Relaxed point defects in Dy2Ru2GaSi3 (Amm2)

Each is one defect in a periodic cell, named by the atoms that it adds and removes. Nearby atoms may have rearranged, and its site needn't be the most stable one. Unless it was free, the lattice is the bulk crystal's, which may come from another functional.

One Dy vacancy (Dy11Ga6Ru12Si18), relaxed in r2SCAN:
47
Lattice="4.135 -8.2972 0 4.135 -2.0743 8.3015 -8.27 -8.2972 0" pbc="T T T"
Si -2.031 -14.538 0.597
Si -6.241 -10.359 0.599
Si -2.026 -10.349 0.584
Si 2.069 -10.313 0.648
Si -2.057 -6.279 0.646
Si 2.028 -6.243 0.573
Dy -4.14 -12.444 1.785
Dy -4.132 -8.275 1.806
Dy 0.006 -8.295 1.797
Dy 4.134 -8.313 1.808
Dy -0.009 -12.444 1.872
Dy 0.009 -4.147 1.868
Si -2.081 -14.517 3.024
Si -2.068 -10.368 3
Si 2.068 -10.349 3.043
Si -2.049 -6.225 3.044
Si 2.066 -6.225 2.998
Si 2.069 -2.092 3.023
Ru 0 -14.519 4.122
Ru -4.128 -10.373 4.127
Ru -0.01 -10.362 4.138
Ru 0.023 -6.226 4.139
Ru 4.116 -6.216 4.119
Ru -2.062 -16.6 4.152
Ru -2.069 -12.435 4.164
Ru 2.066 -12.437 4.182
Ru 4.139 -10.367 4.153
Ru -2.066 -8.31 4.177
Ru 2.066 -8.273 4.168
Ru 2.073 -4.169 4.154
Si -4.131 -12.439 5.26
Si -0.004 -12.443 5.276
Si -4.138 -8.299 5.27
Si -0.003 -8.3 5.277
Si 4.147 -8.29 5.256
Si 0.001 -4.143 5.267
Dy -2.006 -14.52 6.494
Dy 2.008 -14.517 6.493
Dy -2.072 -10.378 6.536
Dy 2.071 -10.352 6.503
Dy 6.209 -10.388 6.503
Ga 0 -16.639 7.723
Ga 4.206 -12.707 7.682
Ga 0.002 -12.397 7.724
Ga 0.075 -8.022 7.694
Ga 4.065 -8.025 7.672
Ga 4.06 -4.423 7.678
